Relaxed surfaces of Sr2PdSn6 (Cmce)

Miller indices refer to the conventional cell with roughly a = 9.0 Å, b = 8.9 Å, c = 25.0 Å. A slab's termination, or an adsorbate's site, needn't be the most stable one. Unless it was free, the lattice is the bulk crystal's, which may come from another functional.

A (111) slab (8 Pd, 48 Sn and 16 Sr atoms), relaxed in PBEsol:
72
Lattice="6.332 0 0 0.0515 25.5995 0 0 0 27.1586" pbc="T T F"
Sn 1.281 8.647 7.632
Sr 4.47 7.849 7.808
Sn 1.104 2.938 8.435
Sn 3.906 1.267 8.524
Sn 3.547 23.877 8.49
Sn 2.015 5.734 8.565
Sr 0.643 25.237 8.822
Sn 4.851 4.361 8.874
Sr 2.374 20.749 9.238
Sn 5.622 22.139 9.211
Sn 0.797 14.824 9.252
Pd 5.496 19.546 9.351
Sn 2.38 10.499 9.534
Sn 4.156 14.873 9.623
Sr 5.573 11.759 10.044
Sn 0.83 17.625 9.995
Sn 3.781 17.684 10.067
Pd 2.371 13.027 10.471
Pd 3.881 6.143 10.595
Sr 0.684 7.604 10.944
Sn 2.356 1.753 11.1
Sn 5.455 1.886 11.059
Sn 3.9 8.711 11.072
Sn 0.85 23.183 11.444
Sn 2.116 4.539 11.692
Sr 3.97 24.388 11.871
Sn 5.536 4.62 12.003
Sn 0.624 14.049 12.298
Sr 5.466 19.959 12.263
Pd 0.663 0.085 12.351
Sn 4.007 13.866 12.498
Sn 2.279 21.007 12.619
Sn 0.831 16.88 12.848
Sn 3.788 16.764 12.869
Sn 5.514 10.026 13.002
Sr 2.316 10.959 13.167
Sr 3.81 6.81 13.991
Sn 0.612 7.743 14.156
Sn 5.295 0.889 14.311
Sn 2.338 1.005 14.289
Sn 3.898 22.361 14.54
Sn 2.119 3.903 14.661
Pd 5.463 17.684 14.808
Sn 5.502 3.72 14.86
Sr 0.711 23.409 14.896
Sn 0.59 13.149 15.156
Sr 2.208 18.98 15.288
Sn 4.01 13.229 15.467
Sn 5.327 20.185 15.715
Sn 2.226 9.058 16.087
Sn 0.671 15.883 16.099
Sn 3.77 16.016 16.059
Sr 5.442 10.165 16.215
Pd 2.245 11.626 16.564
Pd 3.755 4.742 16.688
Sn 2.345 0.085 17.092
Sr 0.553 6.01 17.114
Sn 5.296 0.144 17.164
Sn 1.97 2.896 17.536
Sn 3.746 7.27 17.624
Pd 0.682 23.822 17.808
Sn 5.329 2.945 17.907
Sn 0.556 21.229 17.948
Sr 3.804 22.619 17.921
Sn 1.275 13.408 18.285
Sr 5.534 18.132 18.336
Sn 4.111 12.034 18.594
Sn 2.22 16.501 18.634
Sn 5.022 14.831 18.724
Sn 2.631 19.491 18.669
Sr 1.656 9.919 19.351
Sn 4.845 9.122 19.526

A (111) slab (8 Pd, 48 Sn and 16 Sr atoms), relaxed in PBEsol with the first 28 atoms held:
72
Lattice="6.332 0 0 0.0515 25.5995 0 0 0 28.6926" pbc="T T F"
Sn 3.894 8.663 11.861
Sn 0.754 23.07 12.271
Sn 2.186 4.428 12.489
Sn 5.546 4.437 12.5
Sr 3.902 24.285 12.557
Pd 0.682 0.039 12.905
Sr 5.472 19.868 13.063
Sn 0.613 14.078 13.315
Sn 3.974 14.063 13.322
Sn 2.322 20.984 13.37
Sn 5.462 9.967 13.825
Sn 0.799 16.883 13.84
Sn 3.772 16.896 13.835
Sr 2.281 11.094 14.091
Sr 3.845 6.675 14.602
Sn 2.354 0.873 14.857
Sn 5.327 0.886 14.852
Sn 0.663 7.802 14.868
Sn 3.855 22.384 15.323
Sn 2.152 3.706 15.37
Sn 5.513 3.69 15.377
Sr 0.705 23.501 15.63
Pd 5.444 17.73 15.787
Sr 2.275 19.083 16.136
Sn 0.58 13.332 16.193
Sn 3.94 13.341 16.204
Sn 5.423 20.299 16.422
Sn 2.232 9.106 16.832
Sn 3.973 17.289 8.231
Sn 0.75 17.362 8.183
Sr 4.398 7.98 8.552
Sn 1.177 8.848 8.582
Sn 1.947 5.895 9.166
Sn 3.756 23.793 9.17
Sn 5.518 4.561 9.549
Sr 0.673 25.032 9.543
Pd 5.479 19.206 9.713
Sr 2.312 20.625 9.788
Sn 0.698 14.938 10.021
Sn 5.487 21.857 10.094
Sn 4.008 14.956 10.195
Sn 2.363 10.611 10.464
Sr 5.542 11.856 10.942
Sn 0.849 17.734 11.113
Sn 3.712 17.81 11.129
Pd 3.852 6.08 11.196
Pd 2.312 13.188 11.325
Sn 5.368 1.727 11.465
Sn 2.397 1.705 11.676
Sr 0.674 7.522 11.71
Sr 5.452 10.247 16.983
Sn 3.729 16.064 17.017
Sn 0.758 16.042 17.227
Pd 3.814 4.581 17.368
Pd 2.274 11.689 17.497
Sn 5.277 0.035 17.579
Sn 2.466 25.558 17.564
Sr 0.584 5.913 17.751
Sn 3.763 7.158 18.228
Sn 2.118 2.812 18.498
Sn 0.691 21.512 18.598
Sn 5.428 2.831 18.671
Sr 3.866 22.743 18.905
Pd 0.698 24.163 18.979
Sn 0.608 13.208 19.143
Sr 5.504 18.336 19.15
Sn 4.179 11.874 19.527
Sn 2.422 19.575 19.522
Sn 4.949 8.921 20.111
Sr 1.728 9.789 20.141
Sn 5.376 0.407 20.51
Sn 2.153 0.48 20.462

A (112) slab (8 Pd, 48 Sn and 16 Sr atoms), relaxed in PBEsol with the first 30 atoms held:
72
Lattice="6.332 0 0 0.103 27.8498 0 0 0 25.8483" pbc="T T F"
Sn 2.186 1.349 10.816
Sn 5.546 1.356 10.829
Sn 0.632 12.098 10.751
Sn 3.991 12.105 10.764
Sr 5.467 8.936 11.032
Sn 3.894 5.619 11.136
Pd 5.495 16.477 11.324
Pd 2.304 10.182 11.665
Sn 3.907 21.12 11.896
Sr 2.327 17.721 11.962
Sn 0.834 14.563 12.238
Sn 3.805 14.556 12.223
Sn 2.457 25.21 12.343
Sn 5.43 25.224 12.341
Sr 0.757 22.141 12.442
Sn 5.475 18.843 12.509
Sn 5.462 6.458 13.339
Sr 3.845 3.076 13.372
Sn 2.152 0.01 13.467
Sn 5.616 27.844 13.471
Sn 0.613 10.581 13.748
Sr 2.281 7.499 13.847
Sn 3.974 10.564 13.751
Sn 0.663 4.117 13.879
Sn 0.754 19.581 14.71
Sr 5.472 16.284 14.777
Sn 0.799 13.2 14.878
Sn 3.772 13.215 14.876
Sn 2.424 23.869 14.996
Sn 5.395 23.862 14.981
Sr 3.68 5.362 7.704
Sn 4.653 8.536 7.816
Sn 5.342 1.722 7.895
Sn 2.241 1.792 7.901
Sn 0.701 7.021 7.982
Sn 4.081 13.105 8.007
Sr 1.963 10.344 8.127
Sn 0.791 13.477 8.164
Sn 0.548 22.392 9.052
Sr 5.484 19.193 9.197
Sn 2.407 26.746 9.243
Sn 0.865 16.124 9.263
Sn 5.439 26.725 9.306
Sn 3.779 15.666 9.391
Sn 2.341 20.329 9.613
Sr 3.843 23.603 9.565
Pd 3.865 3.22 9.881
Pd 0.773 24.802 10.23
Sn 2.363 7.87 10.27
Sr 0.701 4.465 10.392
Sn 2.314 17.325 15.394
Sr 3.898 20.747 15.431
Pd 3.832 0.389 15.578
Pd 0.73 21.979 15.967
Sr 0.765 1.569 16.224
Sn 2.203 4.717 16.274
Sn 0.593 9.228 16.395
Sn 3.988 9.207 16.386
Sn 5.597 26.327 16.521
Sn 2.306 26.3 16.572
Sr 5.406 5.969 16.683
Sn 4.087 2.749 16.796
Pd 2.283 7.259 16.756
Pd 5.467 13.822 16.939
Sn 0.835 11.847 17.589
Sn 3.831 11.804 17.605
Sr 2.415 14.926 17.687
Sn 3.841 18.196 17.699
Sn 2.305 23.375 17.902
Sn 5.553 23.464 17.906
Sr 0.718 19.389 18.014
Sn 5.746 16.2 18.161

A (223) slab (16 Pd, 96 Sn and 32 Sr atoms), relaxed in PBEsol with the first 72 atoms held:
144
Lattice="6.332 0 0 0.1545 53.1206 0 0 0 25.4875" pbc="T T F"
Sn 2.476 27.941 10.672
Sn 5.446 27.933 10.657
Sn 0.735 41.214 10.657
Sn 4.094 41.222 10.669
Sn 2.405 1.301 10.848
Sn 5.378 1.315 10.844
Sn 0.665 14.596 10.841
Sn 4.026 14.58 10.846
Sn 0.806 23.648 10.842
Pd 3.977 32.35 10.762
Sn 2.386 36.943 10.803
Pd 5.598 45.63 10.762
Sn 4.01 50.307 10.838
Sn 5.514 10.453 10.873
Sr 3.897 7.094 11.264
Sr 2.332 11.542 11.267
Sr 5.524 20.376 11.259
Sr 3.954 24.822 11.267
Sr 0.814 33.656 11.259
Sr 5.57 38.1 11.272
Sr 2.43 46.934 11.264
Sr 0.86 51.38 11.272
Sn 5.565 4.039 11.69
Sn 2.203 4.055 11.685
Sn 0.715 8.182 11.658
Sn 0.851 17.321 11.687
Sn 3.824 17.335 11.683
Sn 2.374 21.449 11.693
Sn 3.997 34.813 11.728
Sn 5.578 48.108 11.689
Pd 0.785 26.126 11.769
Pd 2.407 39.406 11.769
Sn 2.289 30.534 11.862
Sn 5.649 30.542 11.874
Sn 0.937 43.823 11.874
Sn 3.908 43.815 11.859
Sn 2.373 0.249 13.628
Sn 5.343 0.24 13.614
Sn 0.632 13.522 13.613
Sn 3.991 13.53 13.625
Pd 3.874 4.657 13.719
Pd 5.495 17.937 13.718
Sn 2.283 9.25 13.76
Sn 3.907 22.614 13.794
Sn 2.457 26.729 13.805
Sn 5.43 26.743 13.801
Sn 5.566 35.881 13.829
Sn 0.716 40.024 13.798
Sn 4.077 40.008 13.803
Sn 0.857 49.076 13.799
Sr 0.711 5.963 14.216
Sr 5.467 10.408 14.228
Sr 2.327 19.242 14.221
Sr 0.757 23.688 14.228
Sr 3.948 32.522 14.221
Sr 2.384 36.97 14.223
Sr 5.575 45.804 14.216
Sr 4.005 50.25 14.223
Sn 5.475 20.416 14.645
Sn 2.255 29.484 14.641
Sn 5.616 29.468 14.646
Sn 0.767 33.611 14.615
Sn 0.902 42.749 14.643
Sn 3.875 42.763 14.64
Sn 2.425 46.877 14.65
Sn 3.894 7.121 14.684
Pd 2.304 11.714 14.726
Pd 0.837 51.554 14.726
Sn 2.186 2.841 14.819
Sn 5.546 2.849 14.831
Sn 0.834 16.131 14.83
Sn 3.805 16.123 14.816
Sn 3.71 24.738 7.748
Sn 2.059 11.397 7.831
Sn 4.312 41.862 7.82
Sn 0.685 15.705 7.943
Sn 1.017 42.287 7.938
Sn 0.593 51.122 7.896
Sn 2.351 2.399 7.975
Sn 5.341 2.358 7.988
Sn 4.024 15.732 8.016
Sn 4.12 27.649 8.007
Sn 5.133 37.761 7.965
Sn 1.371 29.072 8.07
Sr 3.923 52.421 8.247
Pd 3.901 6.987 8.341
Sr 0.776 8.262 8.271
Sr 5.413 12.659 8.269
Pd 5.513 20.306 8.329
Sr 2.417 21.57 8.292
Sr 0.732 25.892 8.324
Sr 3.895 34.636 8.335
Sr 2.186 39.168 8.276
Sr 5.582 48.021 8.347
Sn 5.647 22.873 8.479
Sn 0.805 35.947 8.544
Sn 3.996 9.557 8.57
Sn 2.47 49.202 8.656
Sn 2.151 31.722 8.825
Sn 1.007 45.022 8.784
Pd 0.711 0.48 8.866
Sn 2.195 5.1 8.916
Sn 5.591 5.077 8.921
Pd 2.335 13.824 8.867
Sn 0.87 18.399 8.923
Sn 3.796 18.426 8.926
Sn 5.454 31.152 8.854
Sn 3.92 44.577 8.913
Sn 0.826 12.912 16.634
Sn 2.485 25.637 16.562
Sn 5.411 25.665 16.565
Pd 3.945 30.239 16.62
Sn 0.689 38.986 16.567
Sn 4.086 38.964 16.571
Pd 5.569 43.583 16.621
Sn 2.515 52.608 16.574
Sn 4.13 12.342 16.663
Sn 5.428 52.163 16.704
Sn 3.965 47.982 16.832
Sn 5.476 8.117 16.944
Sn 2.285 34.506 16.917
Sn 0.634 21.191 17.008
Pd 2.38 37.077 17.146
Sr 0.853 49.163 17.141
Sr 4.095 4.895 17.211
Sr 2.385 9.428 17.153
Sr 5.549 18.171 17.164
Sr 3.864 22.494 17.196
Pd 0.767 23.758 17.158
Sr 0.868 31.404 17.219
Sr 5.505 35.801 17.216
Sr 2.512 44.763 17.241
Sn 4.909 14.991 17.418
Sn 5.263 1.777 17.549
Sn 1.147 6.303 17.523
Sn 2.161 16.414 17.481
Sn 2.257 28.331 17.472
Sn 5.596 28.359 17.545
Sn 0.94 41.706 17.499
Sn 3.929 41.665 17.512
Sn 5.842 46.062 17.591
Sn 1.969 2.202 17.668
Sn 2.57 19.325 17.74
Sn 4.222 32.667 17.656

A (110) slab (8 Pd, 48 Sn and 16 Sr atoms), relaxed in PBEsol:
72
Lattice="6.332 0 0 0 24.8041 0 0 0 26.6856" pbc="T T F"
Sn 1.213 10.818 7.628
Sn 0.735 16.89 7.571
Sn 0.5 0.606 7.781
Sr 3.744 1.99 7.839
Sr 4.382 10.172 7.92
Sn 0.23 19.684 8.124
Sn 3.354 20.225 8.094
Pd 0.706 3.166 8.239
Sn 4.117 17.381 8.221
Sn 2.325 13.02 9.052
Sn 2.171 8.032 9.185
Sn 2.28 5 9.282
Sr 5.502 14.331 9.264
Sn 2.279 23.811 9.261
Pd 2.355 15.681 9.418
Sr 5.436 22.676 9.378
Sn 5.242 4.663 9.481
Sn 5.655 7.465 9.825
Sn 0.562 17.208 10.7
Sn 3.864 0.82 10.9
Sr 0.704 2.023 10.983
Sn 3.866 11.625 10.971
Sn 3.841 19.844 10.998
Sn 0.891 20.078 10.972
Pd 3.872 9.007 11.085
Sr 0.673 10.433 11.067
Sn 3.993 16.937 11.243
Sn 2.377 4.732 12.266
Sn 5.321 4.867 12.442
Sn 2.083 7.575 12.429
Sn 5.487 13.348 12.527
Sr 2.287 14.353 12.491
Sn 5.426 23.95 12.548
Pd 5.437 21.277 12.629
Sr 2.296 22.727 12.569
Sn 5.483 7.736 12.864
Sn 0.643 17.068 13.822
Sn 0.7 0.854 14.137
Sr 3.83 2.077 14.116
Pd 0.689 3.527 14.057
Sr 3.839 10.451 14.194
Sn 0.639 11.456 14.159
Sn 0.805 19.937 14.244
Sn 4.043 17.229 14.257
Sn 3.749 20.072 14.42
Sn 2.133 7.868 15.442
Sr 5.453 14.371 15.619
Pd 2.254 15.797 15.601
Sn 5.235 4.726 15.714
Sn 2.285 4.96 15.687
Sn 2.26 13.179 15.715
Sr 5.422 22.781 15.703
Sn 2.262 23.984 15.786
Sn 5.564 7.596 15.986
Sn 0.471 17.339 16.861
Sn 0.884 20.141 17.205
Sr 0.69 2.128 17.308
Pd 3.771 9.123 17.268
Sn 3.847 0.993 17.424
Sr 0.624 10.473 17.422
Sn 3.846 19.804 17.404
Sn 3.955 16.772 17.501
Sn 3.801 11.784 17.634
Pd 5.42 21.639 18.446
Sn 2.009 7.423 18.464
Sn 2.772 4.579 18.591
Sn 5.896 5.12 18.562
Sr 1.744 14.632 18.765
Sr 2.382 22.814 18.847
Sn 5.626 24.198 18.905
Sn 5.391 7.914 19.115
Sn 4.913 13.986 19.058

A (113) slab (12 Pd, 72 Sn and 24 Sr atoms), relaxed in PBEsol with the first 46 atoms held:
108
Lattice="6.332 0 0 0.1545 31.2421 0 0 0 30.4595" pbc="T T F"
Sn 5.649 26.174 11.937
Sr 0.757 18.934 12.248
Sr 0.814 29.335 12.231
Sn 2.232 1.374 12.727
Sn 2.457 21.97 12.705
Sn 5.43 21.985 12.705
Sn 0.799 9.701 13.03
Sn 3.772 9.715 13.031
Sn 3.997 30.312 13.009
Sr 5.415 2.351 13.505
Sr 5.472 12.752 13.488
Sn 0.58 5.512 13.799
Sn 3.94 5.516 13.813
Sn 0.754 16.007 14.017
Sn 2.322 13.658 14.209
Sn 2.255 24.374 14.289
Sn 5.616 24.357 14.29
Pd 2.252 3.462 14.352
Sr 3.948 27.407 14.749
Sr 3.902 17.013 14.757
Sn 2.424 20.172 15.072
Sn 5.395 20.168 15.056
Pd 5.444 9.715 15.154
Sn 5.566 30.739 15.327
Sn 0.767 28.339 15.436
Pd 0.734 18.121 15.609
Sn 0.783 7.668 15.707
Sn 3.753 7.664 15.69
Sr 2.229 0.429 16.014
Sr 2.275 10.823 16.006
Pd 3.925 24.374 16.41
Sn 0.561 3.478 16.473
Sn 3.923 3.462 16.474
Sn 3.855 14.178 16.554
Sn 5.423 11.829 16.746
Sn 2.238 22.32 16.95
Sn 5.597 22.324 16.964
Sr 0.705 15.084 17.275
Sr 0.762 25.485 17.258
Sn 2.405 18.121 17.732
Sn 5.378 18.135 17.732
Sn 2.335 28.766 17.754
Sn 3.946 26.462 18.036
Sn 0.748 5.851 18.057
Sn 3.721 5.865 18.058
Sr 5.518 29.743 18.532
Sn 1.448 4.935 8.037
Sn 0.624 12.351 8.04
Sn 3.824 12.558 7.992
Sn 3.122 2.596 8.277
Sr 4.954 6.385 8.406
Sr 5.516 16.668 8.577
Sn 3.662 9.514 8.677
Sn 0.367 9.436 8.946
Sn 0.572 19.852 8.954
Sn 2.371 17.719 9.073
Sn 5.466 27.12 9.137
Pd 2.061 7.337 9.303
Sn 2.335 27.074 9.323
Sr 3.859 20.948 9.663
Sr 4.339 31.02 9.716
Sn 5.611 3.415 9.872
Sn 5.458 24.058 9.944
Sn 1.066 1.084 10.064
Pd 5.434 13.564 10.086
Sn 2.434 24.108 10.15
Pd 0.776 22 10.559
Sn 3.769 11.562 10.801
Sr 2.306 14.769 10.801
Sn 0.866 11.671 10.921
Sr 2.33 4.331 11.174
Pd 3.987 28.199 11.332
Sn 0.432 7.316 11.424
Sn 3.801 7.365 11.412
Sn 3.928 18.09 11.495
Sn 5.43 15.668 11.736
Sn 2.222 26.292 12.167
Sr 5.339 8.89 18.497
Sn 0.474 1.55 18.599
Sn 3.903 1.607 18.668
Sn 0.705 12.131 19.026
Sn 2.173 9.688 19.282
Sn 2.172 20.511 19.284
Sn 5.57 20.527 19.274
Pd 2.369 30.874 19.409
Sn 5.148 16.041 19.733
Sr 3.886 23.543 19.811
Sr 3.796 13.009 19.958
Sn 2.242 16.332 20.057
Pd 5.406 5.82 20.195
Sn 5.5 26.738 20.438
Sn 0.749 3.738 20.606
Sn 3.779 3.711 20.732
Pd 0.651 14.227 20.65
Sn 0.756 24.43 20.681
Sr 2.303 27.759 20.896
Sr 2.328 6.843 21.105
Pd 3.867 20.05 21.257
Sn 3.82 0.697 21.485
Sn 0.677 0.784 21.466
Sn 3.746 10.064 21.709
Sn 5.631 7.993 21.773
Sn 5.622 18.149 21.827
Sr 0.659 21.315 22.126
Sr 0.606 11.178 22.194
Sn 2.216 18.224 22.328
Sn 5.398 15.299 22.655
Sn 2.244 15.17 22.801

A (001) slab (4 Pd, 24 Sn and 8 Sr atoms), relaxed in PBEsol with the first 19 atoms held:
36
Lattice="6.332 0 0 -0.0515 6.3318 0 0 0 38.8064" pbc="T T F"
Pd 2.355 2.374 13.253
Sn 0.683 0.689 14.543
Sn 4.026 4.059 14.542
Sn 4.043 0.697 14.555
Sn 0.665 4.048 14.555
Sn 0.886 0.893 17.415
Sn 3.856 0.882 17.402
Sn 0.851 3.863 17.402
Sn 3.824 3.855 17.414
Pd 5.495 5.54 18.704
Sr 5.524 2.372 20.102
Sr 2.327 5.543 20.102
Sn 2.374 2.393 21.26
Sn 5.475 5.52 21.35
Sn 0.806 0.812 23.009
Sn 3.907 3.939 23.099
Sr 3.954 0.789 24.257
Sr 0.757 3.96 24.257
Pd 0.785 0.792 25.655
Sr 3.96 0.784 8.077
Sr 0.751 3.966 8.077
Sn 0.78 0.787 8.833
Sn 3.931 3.963 8.834
Sn 2.355 2.375 10.631
Sn 5.496 5.541 10.699
Sr 5.521 2.374 11.853
Sr 2.329 5.54 11.853
Sn 2.465 2.485 26.945
Sn 5.47 2.431 27.038
Sn 5.389 5.433 26.95
Sn 2.386 5.489 27.038
Sn 2.245 2.264 29.816
Sn 5.615 5.66 29.825
Sn 5.652 2.252 29.92
Sn 2.205 5.67 29.92
Pd 3.929 3.961 30.842

A (203) slab (12 Pd, 72 Sn and 24 Sr atoms), relaxed in PBEsol with the first 40 atoms held:
108
Lattice="8.9184 0 0 -4.4592 28.2336 0 0 0 27.2455" pbc="T T F"
Sr 1.115 9.501 11.65
Sr 1.115 18.894 11.64
Sr 5.574 18.89 11.646
Sr 5.574 9.498 11.656
Sn 1.117 1.392 12.213
Sn 1.088 5.792 12.196
Sn 5.603 5.872 12.239
Sn 0.97 15.457 12.334
Sn 5.717 15.458 12.334
Pd 1.115 24.844 12.321
Sn 5.576 1.267 12.443
Sn 3.342 11.934 12.828
Sn -1.258 25.977 12.937
Sn 3.489 25.978 12.937
Sn 3.315 7.329 13.031
Pd 3.344 16.591 12.95
Sn -1.088 7.409 13.075
Sn -1.117 11.809 13.058
Sr 3.344 3.704 13.614
Sr 7.804 3.7 13.621
Sr -1.115 22.544 13.624
Sr 3.344 22.541 13.631
Sn -1.117 14.435 14.187
Sn -1.088 18.836 14.171
Sn 3.315 18.915 14.214
Sn 3.489 0.266 14.308
Sn 7.661 0.267 14.309
Pd 3.344 9.654 14.295
Sn 3.342 14.31 14.418
Sn -3.342 24.977 14.802
Pd 1.115 1.4 14.925
Sn 0.97 10.788 14.912
Sn 5.717 10.786 14.911
Sn 5.603 20.372 15.006
Sn 1.088 20.452 15.049
Sn 1.117 24.852 15.033
Sr 1.115 7.35 15.606
Sr 5.574 7.354 15.599
Sr 1.115 16.743 15.596
Sr 5.574 16.747 15.589
Sr 1.086 11.859 7.85
Sr 5.596 11.829 7.853
Sn 5.548 8.284 7.952
Sn 1.144 8.135 8.058
Sn 5.582 2.314 8.438
Sn 0.765 16.681 8.424
Sn 5.923 16.7 8.42
Sn -1.128 14.254 8.73
Pd -3.337 27.204 8.672
Sn -0.889 28.184 8.788
Sn 3.126 28.164 8.786
Sn -1.097 9.597 9.033
Sn 3.318 9.715 9.026
Sn 3.351 13.992 9.036
Pd -1.108 18.559 9.245
Sn 1.118 4.165 9.539
Sr 3.564 6.169 9.593
Sr 7.581 6.155 9.58
Sr -1.164 24.844 9.708
Sr 3.403 24.803 9.729
Sn -1.133 21.097 9.914
Sn 3.35 16.631 10.181
Sn 3.374 21.042 10.231
Pd -1.113 11.939 10.318
Sn 3.221 2.416 10.396
Sn 7.934 2.41 10.389
Sn -1.116 16.425 10.728
Sn 1.12 27.177 10.774
Sn 1.101 22.573 10.885
Pd 5.578 3.532 10.98
Sn 1.282 12.978 10.986
Sn 5.409 12.973 10.989
Sn -3.312 22.623 10.961
Sn -3.344 26.998 11.213
Sn 1.115 27.48 16.033
Sn 5.606 3.621 16.284
Sn 1.282 13.266 16.26
Sn 5.409 13.271 16.257
Pd -3.34 22.713 16.265
Sn 1.101 3.671 16.36
Sn -1.116 9.819 16.518
Sn -3.34 27.301 16.471
Sn 3.221 23.828 16.85
Pd -1.113 14.305 16.928
Sn -0.984 23.835 16.857
Sn 3.374 5.202 17.015
Sn 3.35 9.613 17.064
Sn 7.785 5.147 17.331
Sr 3.403 1.441 17.516
Sr 7.754 1.401 17.537
Sr -1.338 20.089 17.665
Sr 3.564 20.075 17.652
Sn 1.118 22.079 17.707
Pd -1.108 7.686 18.001
Sn 3.351 12.252 18.209
Sn 3.318 16.529 18.22
Sn -1.097 16.647 18.212
Sn -1.128 11.99 18.515
Sn -1.333 26.314 18.46
Sn 3.571 26.294 18.458
Pd 1.122 27.274 18.574
Sn 5.923 9.544 18.825
Sn 0.765 9.563 18.822
Sn -3.336 23.93 18.808
Sn 1.144 18.109 19.188
Sn 5.548 17.96 19.293
Sr 1.086 14.385 19.396
Sr 5.596 14.415 19.393
